Relaxed structures: amorphous Nb0.5Si0.5O1.37N0.59 on GaN

The learned potential PET-MAD made the insulator by melting and quenching. DFT then relaxed each cell, the stacks only partly.

A periodic stack with two interfaces, and hydrogen caps where the channel is cut (Ga120H18N146Nb20O60Si20), relaxed in r2SCAN:
384
Lattice="9.5674 5.5237 0 -9.5674 5.5237 0 0 0 48.6169" pbc="T T T"
Ga 3.182 5.512 0.038
Ga 6.404 5.553 0.035
Ga -4.742 8.295 0.044
Ga -3.166 5.573 0.066
Ga 1.617 8.309 0.081
Ga 4.769 8.288 0.063
N 1.586 4.507 0.522
N -0.05 1.843 0.61
N -4.763 4.632 0.644
N -1.584 4.618 0.647
N 4.794 4.62 0.619
N 0.002 7.347 0.56
N -3.185 1.869 0.671
N -7.933 4.622 0.65
N 3.178 7.344 0.703
N -6.285 7.4 0.735
N -3.145 7.406 0.689
N -1.565 10.14 0.656
Ga 1.588 4.583 2.546
Ga -3.184 1.849 2.596
Ga -0.015 1.84 2.568
Ga -7.968 4.613 2.585
Ga -4.784 4.61 2.585
Ga -1.593 4.599 2.585
Ga 4.787 4.604 2.588
Ga -6.366 7.366 2.634
Ga -3.184 7.372 2.614
Ga -0.005 7.36 2.564
Ga 3.19 7.365 2.623
Ga -1.586 10.13 2.587
N 0 0 3.237
N -4.784 2.762 3.237
N -1.595 2.762 3.237
N 1.595 2.762 3.237
N 4.784 2.762 3.237
N -6.378 5.524 3.237
N -3.189 5.524 3.237
N 0 5.524 3.237
N 3.189 5.524 3.237
N 6.378 5.524 3.237
N -1.595 8.286 3.237
N 1.595 8.286 3.237
Ga 0 0 5.194
Ga -4.784 2.762 5.194
Ga -1.595 2.762 5.194
Ga 1.595 2.762 5.194
Ga 4.784 2.762 5.194
Ga -6.378 5.524 5.194
Ga -3.189 5.524 5.194
Ga 0 5.524 5.194
Ga 3.189 5.524 5.194
Ga 6.378 5.524 5.194
Ga -1.595 8.286 5.194
Ga 1.595 8.286 5.194
N -3.189 1.841 5.835
N 0 1.841 5.835
N 3.189 1.841 5.835
N -7.973 4.603 5.835
N -4.784 4.603 5.835
N -1.595 4.603 5.835
N 1.595 4.603 5.835
N 4.784 4.603 5.835
N 7.973 4.603 5.835
N -3.189 7.365 5.835
N 0 7.365 5.835
N 3.189 7.365 5.835
Ga -3.189 1.841 7.792
Ga 0 1.841 7.792
Ga 3.189 1.841 7.792
Ga -7.973 4.603 7.792
Ga -4.784 4.603 7.792
Ga -1.595 4.603 7.792
Ga 1.595 4.603 7.792
Ga 4.784 4.603 7.792
Ga 7.973 4.603 7.792
Ga -3.189 7.365 7.792
Ga 0 7.365 7.792
Ga 3.189 7.365 7.792
N 0 0 8.432
N -4.784 2.762 8.432
N -1.595 2.762 8.432
N 1.595 2.762 8.432
N 4.784 2.762 8.432
N -6.378 5.524 8.432
N -3.189 5.524 8.432
N 0 5.524 8.432
N 3.189 5.524 8.432
N 6.378 5.524 8.432
N -1.595 8.286 8.432
N 1.595 8.286 8.432
Ga 0 0 10.389
Ga -4.784 2.762 10.389
Ga -1.595 2.762 10.389
Ga 1.595 2.762 10.389
Ga 4.784 2.762 10.389
Ga -6.378 5.524 10.389
Ga -3.189 5.524 10.389
Ga 0 5.524 10.389
Ga 3.189 5.524 10.389
Ga 6.378 5.524 10.389
Ga -1.595 8.286 10.389
Ga 1.595 8.286 10.389
N -3.189 1.841 11.029
N 0 1.841 11.029
N 3.189 1.841 11.029
N -7.973 4.603 11.029
N -4.784 4.603 11.029
N -1.595 4.603 11.029
N 1.595 4.603 11.029
N 4.784 4.603 11.029
N 7.973 4.603 11.029
N -3.189 7.365 11.029
N 0 7.365 11.029
N 3.189 7.365 11.029
H -3.189 1.841 12.049
H 0 1.841 12.049
H 3.189 1.841 12.049
H -7.973 4.603 12.049
H -1.595 4.603 12.049
H 4.784 4.603 12.049
H -3.189 7.365 12.049
H 0 7.365 12.049
H 3.189 7.365 12.049
H -3.189 1.841 16.009
H 0 1.841 16.009
H 3.189 1.841 16.009
H -7.973 4.603 16.009
H -1.595 4.603 16.009
H 4.784 4.603 16.009
H -3.189 7.365 16.009
H 0 7.365 16.009
H 3.189 7.365 16.009
N -3.189 1.841 17.029
N 0 1.841 17.029
N 3.189 1.841 17.029
N -7.973 4.603 17.029
N -4.784 4.603 17.029
N -1.595 4.603 17.029
N 1.595 4.603 17.029
N 4.784 4.603 17.029
N 7.973 4.603 17.029
N -3.189 7.365 17.029
N 0 7.365 17.029
N 3.189 7.365 17.029
Ga 0 0 17.669
Ga -4.784 2.762 17.669
Ga -1.595 2.762 17.669
Ga 1.595 2.762 17.669
Ga 4.784 2.762 17.669
Ga -6.378 5.524 17.669
Ga -3.189 5.524 17.669
Ga 0 5.524 17.669
Ga 3.189 5.524 17.669
Ga 6.378 5.524 17.669
Ga -1.595 8.286 17.669
Ga 1.595 8.286 17.669
N 0 0 19.626
N -4.784 2.762 19.626
N -1.595 2.762 19.626
N 1.595 2.762 19.626
N 4.784 2.762 19.626
N -6.378 5.524 19.626
N -3.189 5.524 19.626
N 0 5.524 19.626
N 3.189 5.524 19.626
N 6.378 5.524 19.626
N -1.595 8.286 19.626
N 1.595 8.286 19.626
Ga -3.189 1.841 20.266
Ga 0 1.841 20.266
Ga 3.189 1.841 20.266
Ga -7.973 4.603 20.266
Ga -4.784 4.603 20.266
Ga -1.595 4.603 20.266
Ga 1.595 4.603 20.266
Ga 4.784 4.603 20.266
Ga 7.973 4.603 20.266
Ga -3.189 7.365 20.266
Ga 0 7.365 20.266
Ga 3.189 7.365 20.266
N -3.189 1.841 22.223
N 0 1.841 22.223
N 3.189 1.841 22.223
N -7.973 4.603 22.223
N -4.784 4.603 22.223
N -1.595 4.603 22.223
N 1.595 4.603 22.223
N 4.784 4.603 22.223
N 7.973 4.603 22.223
N -3.189 7.365 22.223
N 0 7.365 22.223
N 3.189 7.365 22.223
Ga 0 0 22.863
Ga -4.784 2.762 22.863
Ga -1.595 2.762 22.863
Ga 1.595 2.762 22.863
Ga 4.784 2.762 22.863
Ga -6.378 5.524 22.863
Ga -3.189 5.524 22.863
Ga 0 5.524 22.863
Ga 3.189 5.524 22.863
Ga 6.378 5.524 22.863
Ga -1.595 8.286 22.863
Ga 1.595 8.286 22.863
N 0 0 24.82
N -4.784 2.762 24.82
N -1.595 2.762 24.82
N 1.595 2.762 24.82
N 4.784 2.762 24.82
N -6.378 5.524 24.82
N -3.189 5.524 24.82
N 0 5.524 24.82
N 3.189 5.524 24.82
N 6.378 5.524 24.82
N -1.595 8.286 24.82
N 1.595 8.286 24.82
Ga -3.194 1.844 25.441
Ga -0.005 1.843 25.45
Ga 1.593 4.606 25.449
Ga 7.965 4.601 25.421
Ga 3.177 1.841 25.455
Ga -4.775 4.596 25.459
Ga -1.594 4.608 25.466
Ga 4.781 4.605 25.463
Ga -3.19 7.357 25.456
Ga -0.001 7.374 25.502
Ga 3.187 7.368 25.475
Ga 1.6 10.121 25.459
N 7.934 4.601 27.338
N -0.043 1.816 27.403
N 3.14 1.836 27.405
N -4.774 4.566 27.399
N -1.593 4.616 27.42
N 1.584 4.613 27.371
N -3.216 7.338 27.4
N 3.17 7.36 27.433
N 6.358 7.351 27.381
N 1.596 10.114 27.429
N 4.776 4.603 27.464
N -0.026 7.406 27.525
Ga -0.02 11.022 27.948
Ga -1.617 2.757 28.026
Ga -6.376 5.516 28.012
Ga 3.158 5.52 28.034
Ga 6.378 5.532 27.98
Ga -4.8 8.261 28.008
Ga 1.526 2.725 28.071
Ga -3.219 5.517 28.072
Ga 0.009 5.526 28.053
Ga 4.783 8.249 28.091
Ga -1.683 8.312 28.078
Ga 1.606 8.293 28.139
O 0.957 3.462 29.681
O -0.439 10.596 29.731
O -5.768 5.248 29.81
O -5.066 7.99 29.791
O -2.259 8.739 29.791
O 1.658 1.055 29.914
N -1.902 2.845 29.902
O -3.017 5.542 29.942
O 2.968 5.477 29.904
O -0.15 5.6 29.983
O 6.622 5.799 30.008
N 4.877 8.041 30.024
O 1.936 8.496 29.981
Si 7.735 4.559 30.534
Si -3.172 1.921 30.602
Nb -1.617 4.598 30.693
Nb -6.109 3.663 30.853
Nb 1.75 4.565 30.922
Nb -6.095 7.019 30.945
Nb -8.935 5.709 31.34
O 2.589 3.064 31.658
N 0.052 1.801 32.117
N -7.311 5.15 32.069
N -1.223 10.206 32.086
N -3.059 2.018 32.29
N -4.966 6.573 32.428
O 1.056 5.458 32.509
N -1.401 4.337 32.595
N -5.382 3.594 32.692
Si 4.991 7.694 33.073
Nb -1.137 2.324 33.316
O 5.993 4.529 33.498
Si -0.086 4.936 33.557
Nb -5.922 5.51 33.562
Si 7.592 4.764 33.653
O 3.374 4.017 33.809
N 4.236 6.595 33.939
O 2.457 1.452 34.172
Si 4.613 5.018 34.256
O 7.942 6.274 34.269
Si 2.219 3.038 34.426
N 0.498 3.498 34.376
O -0.729 6.016 34.563
O -1.453 9.255 34.797
O -4.929 5.222 35.219
O 4.793 4.76 35.871
O 0.788 10.097 35.868
O -4.55 7.713 35.978
N 2.512 3.291 36.12
Si -1.134 6.156 36.138
Si -0.603 9.187 36.193
Si -4.328 6.164 36.391
O -2.712 5.957 36.487
Si 4.186 3.444 36.561
O -0.555 7.598 36.567
O 0.178 1.61 36.889
Nb 0.786 3.392 36.941
O -0.363 4.913 36.877
Si -9.094 5.515 37.215
N -0.902 10.086 37.626
O -5.184 5.923 37.764
O 4.243 3.444 38.163
N -7.912 5.407 38.438
O 1.628 3.691 38.569
Si -6.298 5.797 38.947
Si 3.093 3.317 39.291
N -8.908 5.803 39.521
Nb -0.949 9.966 39.73
O -1.14 7.915 39.826
N 2.91 1.731 39.875
O -5.78 4.654 39.968
O 7.184 5.288 40.098
O 3.47 4.422 40.372
Si 1.371 1.351 40.685
O 0.473 2.671 41.083
N -1.668 5.131 41.181
Nb -1.431 6.985 41.4
O -0.376 9.833 41.694
Nb -5.771 4.065 41.79
N 4.829 8.061 41.886
Si 3.556 4.663 41.969
O -2.958 7.982 42.008
Nb -0.941 3.606 42.071
N -7.768 5.992 42.09
O -2.198 2.321 42.181
O 2.698 6.019 42.164
O 0.19 6.897 42.345
N 2.06 8.788 42.302
O 2.893 3.336 42.641
N 5.167 4.819 42.587
Si 0.925 10.097 42.615
O -5.149 5.522 42.822
Si 1.735 7.174 42.762
Nb 5.784 6.79 42.912
Nb -6.34 7.036 43.217
Si -3.612 8.924 43.159
O -0.741 4.063 43.895
O -4.559 7.899 44.063
O 0.606 10.188 44.223
O 7.355 6.237 44.255
O 1.82 6.946 44.363
O -2.514 9.12 44.365
O 4.729 7.028 44.507
O -2.183 6.354 44.562
N -7.29 6.766 44.705
O -6.346 3.844 44.885
O -3.622 4.091 45.019
Nb -1.59 4.769 45.547
Nb 7.946 4.964 45.64
Nb -3.141 1.897 45.748
Nb -3.194 7.559 45.712
Si -5.023 4.094 45.834
Nb -7.756 5.309 45.801
Nb 2.956 7.316 45.815
N -1.858 3.056 46.644
N -0.027 10.75 46.649
O -5.755 5.264 46.725
O -0.249 5.359 46.67
O -1.855 8.562 46.709
N 6.584 5.713 46.781
O 3.036 5.794 46.816
O -2.925 5.913 46.849
O -4.596 8.056 46.828
N 4.685 8.176 46.786
O 1.816 8.425 46.843
O 1.903 1.138 47.308
Ga -1.619 2.797 48.546
Ga -9.527 5.532 48.539
Ga -0.006 5.483 48.533
Ga 1.637 2.558 48.605
Ga -6.355 5.619 48.568
Ga -1.591 8.33 48.612

A periodic stack with two interfaces, and hydrogen caps where the channel is cut (Ga120H18N146Nb20O60Si20), relaxed in r2SCAN:
384
Lattice="9.5674 5.5237 0 -9.5674 5.5237 0 0 0 47.2334" pbc="T T T"
Ga 1.556 2.784 0.047
Ga 4.712 2.84 0.002
Ga 6.374 5.535 0.043
Ga 4.732 8.259 -0.002
Ga 3.109 5.585 0.061
Ga 1.551 8.31 0.07
Ga -6.397 5.554 0.16
N -3.209 1.868 0.609
N -0.032 1.859 0.636
N -1.633 4.618 0.59
N 1.518 4.618 0.64
N 7.996 4.649 0.615
N -3.238 7.43 0.649
N -0.056 7.393 0.638
N 3.151 1.891 0.672
N -7.985 4.616 0.712
N -4.794 4.581 0.669
N 4.739 4.676 0.651
N 3.137 7.392 0.699
Ga -0.006 1.839 2.585
Ga -3.189 1.85 2.581
Ga 3.188 1.854 2.617
Ga -4.776 4.596 2.601
Ga -1.6 4.604 2.56
Ga 1.577 4.606 2.591
Ga 4.779 4.611 2.599
Ga -3.192 7.376 2.578
Ga -0.014 7.367 2.579
Ga 3.183 7.372 2.621
Ga -1.584 10.128 2.57
Ga 1.587 10.126 2.627
N 0 0 3.237
N -4.784 2.762 3.237
N -1.595 2.762 3.237
N 1.595 2.762 3.237
N 4.784 2.762 3.237
N -6.378 5.524 3.237
N -3.189 5.524 3.237
N 0 5.524 3.237
N 3.189 5.524 3.237
N 6.378 5.524 3.237
N -1.595 8.286 3.237
N 1.595 8.286 3.237
Ga 0 0 5.194
Ga -4.784 2.762 5.194
Ga -1.595 2.762 5.194
Ga 1.595 2.762 5.194
Ga 4.784 2.762 5.194
Ga -6.378 5.524 5.194
Ga -3.189 5.524 5.194
Ga 0 5.524 5.194
Ga 3.189 5.524 5.194
Ga 6.378 5.524 5.194
Ga -1.595 8.286 5.194
Ga 1.595 8.286 5.194
N -3.189 1.841 5.835
N 0 1.841 5.835
N 3.189 1.841 5.835
N -7.973 4.603 5.835
N -4.784 4.603 5.835
N -1.595 4.603 5.835
N 1.595 4.603 5.835
N 4.784 4.603 5.835
N 7.973 4.603 5.835
N -3.189 7.365 5.835
N 0 7.365 5.835
N 3.189 7.365 5.835
Ga -3.189 1.841 7.792
Ga 0 1.841 7.792
Ga 3.189 1.841 7.792
Ga -7.973 4.603 7.792
Ga -4.784 4.603 7.792
Ga -1.595 4.603 7.792
Ga 1.595 4.603 7.792
Ga 4.784 4.603 7.792
Ga 7.973 4.603 7.792
Ga -3.189 7.365 7.792
Ga 0 7.365 7.792
Ga 3.189 7.365 7.792
N 0 0 8.432
N -4.784 2.762 8.432
N -1.595 2.762 8.432
N 1.595 2.762 8.432
N 4.784 2.762 8.432
N -6.378 5.524 8.432
N -3.189 5.524 8.432
N 0 5.524 8.432
N 3.189 5.524 8.432
N 6.378 5.524 8.432
N -1.595 8.286 8.432
N 1.595 8.286 8.432
Ga 0 0 10.389
Ga -4.784 2.762 10.389
Ga -1.595 2.762 10.389
Ga 1.595 2.762 10.389
Ga 4.784 2.762 10.389
Ga -6.378 5.524 10.389
Ga -3.189 5.524 10.389
Ga 0 5.524 10.389
Ga 3.189 5.524 10.389
Ga 6.378 5.524 10.389
Ga -1.595 8.286 10.389
Ga 1.595 8.286 10.389
N -3.189 1.841 11.029
N 0 1.841 11.029
N 3.189 1.841 11.029
N -7.973 4.603 11.029
N -4.784 4.603 11.029
N -1.595 4.603 11.029
N 1.595 4.603 11.029
N 4.784 4.603 11.029
N 7.973 4.603 11.029
N -3.189 7.365 11.029
N 0 7.365 11.029
N 3.189 7.365 11.029
H -3.189 1.841 12.049
H 0 1.841 12.049
H 3.189 1.841 12.049
H -7.973 4.603 12.049
H -1.595 4.603 12.049
H 4.784 4.603 12.049
H -3.189 7.365 12.049
H 0 7.365 12.049
H 3.189 7.365 12.049
H -3.189 1.841 16.009
H 0 1.841 16.009
H 3.189 1.841 16.009
H -7.973 4.603 16.009
H -1.595 4.603 16.009
H 4.784 4.603 16.009
H -3.189 7.365 16.009
H 0 7.365 16.009
H 3.189 7.365 16.009
N -3.189 1.841 17.029
N 0 1.841 17.029
N 3.189 1.841 17.029
N -7.973 4.603 17.029
N -4.784 4.603 17.029
N -1.595 4.603 17.029
N 1.595 4.603 17.029
N 4.784 4.603 17.029
N 7.973 4.603 17.029
N -3.189 7.365 17.029
N 0 7.365 17.029
N 3.189 7.365 17.029
Ga 0 0 17.669
Ga -4.784 2.762 17.669
Ga -1.595 2.762 17.669
Ga 1.595 2.762 17.669
Ga 4.784 2.762 17.669
Ga -6.378 5.524 17.669
Ga -3.189 5.524 17.669
Ga 0 5.524 17.669
Ga 3.189 5.524 17.669
Ga 6.378 5.524 17.669
Ga -1.595 8.286 17.669
Ga 1.595 8.286 17.669
N 0 0 19.626
N -4.784 2.762 19.626
N -1.595 2.762 19.626
N 1.595 2.762 19.626
N 4.784 2.762 19.626
N -6.378 5.524 19.626
N -3.189 5.524 19.626
N 0 5.524 19.626
N 3.189 5.524 19.626
N 6.378 5.524 19.626
N -1.595 8.286 19.626
N 1.595 8.286 19.626
Ga -3.189 1.841 20.266
Ga 0 1.841 20.266
Ga 3.189 1.841 20.266
Ga -7.973 4.603 20.266
Ga -4.784 4.603 20.266
Ga -1.595 4.603 20.266
Ga 1.595 4.603 20.266
Ga 4.784 4.603 20.266
Ga 7.973 4.603 20.266
Ga -3.189 7.365 20.266
Ga 0 7.365 20.266
Ga 3.189 7.365 20.266
N -3.189 1.841 22.223
N 0 1.841 22.223
N 3.189 1.841 22.223
N -7.973 4.603 22.223
N -4.784 4.603 22.223
N -1.595 4.603 22.223
N 1.595 4.603 22.223
N 4.784 4.603 22.223
N 7.973 4.603 22.223
N -3.189 7.365 22.223
N 0 7.365 22.223
N 3.189 7.365 22.223
Ga 0 0 22.863
Ga -4.784 2.762 22.863
Ga -1.595 2.762 22.863
Ga 1.595 2.762 22.863
Ga 4.784 2.762 22.863
Ga -6.378 5.524 22.863
Ga -3.189 5.524 22.863
Ga 0 5.524 22.863
Ga 3.189 5.524 22.863
Ga 6.378 5.524 22.863
Ga -1.595 8.286 22.863
Ga 1.595 8.286 22.863
N 0 0 24.82
N -4.784 2.762 24.82
N -1.595 2.762 24.82
N 1.595 2.762 24.82
N 4.784 2.762 24.82
N -6.378 5.524 24.82
N -3.189 5.524 24.82
N 0 5.524 24.82
N 3.189 5.524 24.82
N 6.378 5.524 24.82
N -1.595 8.286 24.82
N 1.595 8.286 24.82
Ga -3.161 1.825 25.448
Ga -4.77 4.609 25.404
Ga 4.786 4.607 25.426
Ga -3.189 7.358 25.413
Ga 3.168 1.839 25.471
Ga -0.005 1.857 25.488
Ga -7.955 4.605 25.471
Ga -1.595 4.605 25.528
Ga 1.596 4.593 25.459
Ga 0.017 7.367 25.479
Ga 3.171 7.354 25.459
Ga -1.583 10.111 25.507
N -4.682 4.522 27.32
N 4.823 4.585 27.334
N -3.21 7.359 27.315
N -0.035 1.866 27.422
N -7.851 4.629 27.411
N 1.642 4.564 27.364
N -6.405 7.338 27.449
N 6.428 7.282 27.426
N 0.098 7.387 27.427
N -1.57 4.618 27.503
N 3.205 7.333 27.463
N -1.52 10.047 27.53
Ga 4.84 8.227 27.749
Ga -4.786 8.269 27.868
Ga -9.47 5.541 28.02
Ga -6.188 5.498 28.028
Ga -1.584 8.12 28.032
Ga 6.412 5.44 28.079
Ga 0.107 5.514 28.078
Ga 3.23 5.46 28.05
Ga 1.659 8.343 28.141
Ga -1.602 2.77 28.198
Ga 1.546 2.765 28.154
Ga -3.149 5.605 28.176
O -4.645 5.752 29.463
O -1.833 6.78 29.455
O 0.526 0.373 29.746
O -4.726 8.286 29.787
N 3.349 5.068 29.894
O 6.11 5.13 29.867
N 0.615 5.692 29.918
O 1.987 8.855 29.894
N -2.113 2.791 30.015
N 1.354 3.025 30.052
Si 4.804 4.364 30.419
Si 1.808 4.622 30.537
Si -0.656 6.56 30.598
Si -4.886 6.821 30.692
O -0.285 8.103 30.943
Nb 1.32 1.351 31.114
N -6.464 6.567 31.207
Si 1.115 8.851 31.253
O 4.948 7.606 31.626
Nb -2.724 2.512 31.666
O -1.163 5.812 31.925
N -3.713 6.831 31.892
N 4.864 3.947 32.062
N 0.673 10.287 32.09
O 2.098 4.655 32.174
O 1.958 7.991 32.382
O -1.828 1.113 32.582
O -2.963 4.165 32.642
Si -2.617 5.754 32.644
O -1.895 9.477 32.922
O 0.611 1.723 33.025
Nb 3.69 7.667 33.023
Nb 8.983 5.276 33.301
Nb -3.34 8.345 33.298
Nb 3.555 4.31 33.392
N 3.856 6.106 34.067
N -2.59 6.637 34.132
O 2.697 2.869 34.226
Si 1.33 2.083 34.457
O 4.193 8.602 34.504
O 5.134 3.526 34.553
O -0.396 9.948 35.047
O -7.846 6.161 35.053
O 0.383 3.018 35.35
N -2.118 4.034 35.741
Nb -2.985 5.618 35.832
O -4.904 5.548 35.874
Nb 4.39 7.073 35.936
O -1.421 1.489 36.322
Si -0.906 3.034 36.34
Nb -6.69 5.745 36.584
O 5.813 5.867 36.557
Si -0.124 9.554 36.582
N 2.761 6.805 36.678
O 0.185 7.965 36.851
O -4.764 2.96 37.134
O 1.244 10.211 37.246
Si 7.264 6.054 37.303
N 2.808 1.724 37.526
O -2.449 6.183 37.514
N -1.258 10.254 37.695
O -0.355 3.38 37.858
Nb 1.541 7.265 38.084
O -6.043 4.861 38.379
O 1.082 5.539 38.528
Si -5.31 3.429 38.606
O 7.017 6.852 38.68
O -4.311 6.858 39.026
Si 0.137 4.319 39.094
Nb -2.958 5.474 39.321
N 3.191 7.787 39.259
Nb 0.073 10.357 39.279
N -3.803 3.676 39.433
Nb -6.128 6.846 39.378
O 0.581 8.631 39.452
O -1.159 5.126 39.629
O 1.303 0.787 39.812
Si -3.098 2.164 39.944
O 3.392 2.982 40.18
N 0.851 3.533 40.428
O 5.294 6.793 40.622
O 2.918 5.468 40.671
O 8.682 5.483 40.691
Si 3.642 6.92 40.702
O -1.786 2.494 40.851
O -5.772 5.767 41.013
Si 2.416 3.973 41.069
O -3.091 5.957 41.122
Nb -0.014 1.795 41.157
Si -4.479 5.863 41.957
O 3.299 7.67 42.08
N 2.609 3.541 42.687
O -4.321 4.528 42.909
O -4.502 7.167 42.896
N 0.218 1.768 42.967
O -3.029 1.775 43.057
O 6.89 4.011 43.072
O -1.103 4.651 43.147
O -1.416 7.21 43.257
N 1.158 6.397 43.364
O 0.011 9.468 43.423
N 4.122 5.674 43.585
Nb 5.955 5.638 43.688
O 2.602 9.521 43.691
Si -0.436 5.987 43.822
Si -1.385 8.775 43.78
Nb -2.126 3.225 43.93
Nb 2.667 7.227 43.877
Nb 2.993 4.086 44.365
Si 1.201 9.791 44.515
Nb -3.672 7.602 44.562
Si 0.446 1.689 44.66
Nb -5.066 4.436 44.694
O -0.971 2.361 45.301
O 1.527 2.785 45.329
N 4.432 3.135 45.317
N -3.201 3.65 45.286
N -8.983 5.662 45.326
N -2.029 8.514 45.335
O -0.514 5.714 45.407
N -3.817 6.007 45.441
O 4.05 8.214 45.429
O 2.565 5.708 45.526
O 6.382 5.745 45.452
O 1.288 8.445 45.469
O -6.311 5.492 45.574
Ga -1.628 2.783 47.178
Ga -9.518 5.542 47.19
Ga -3.234 5.563 47.208
Ga -0.054 5.581 47.162
Ga -1.635 8.328 47.157
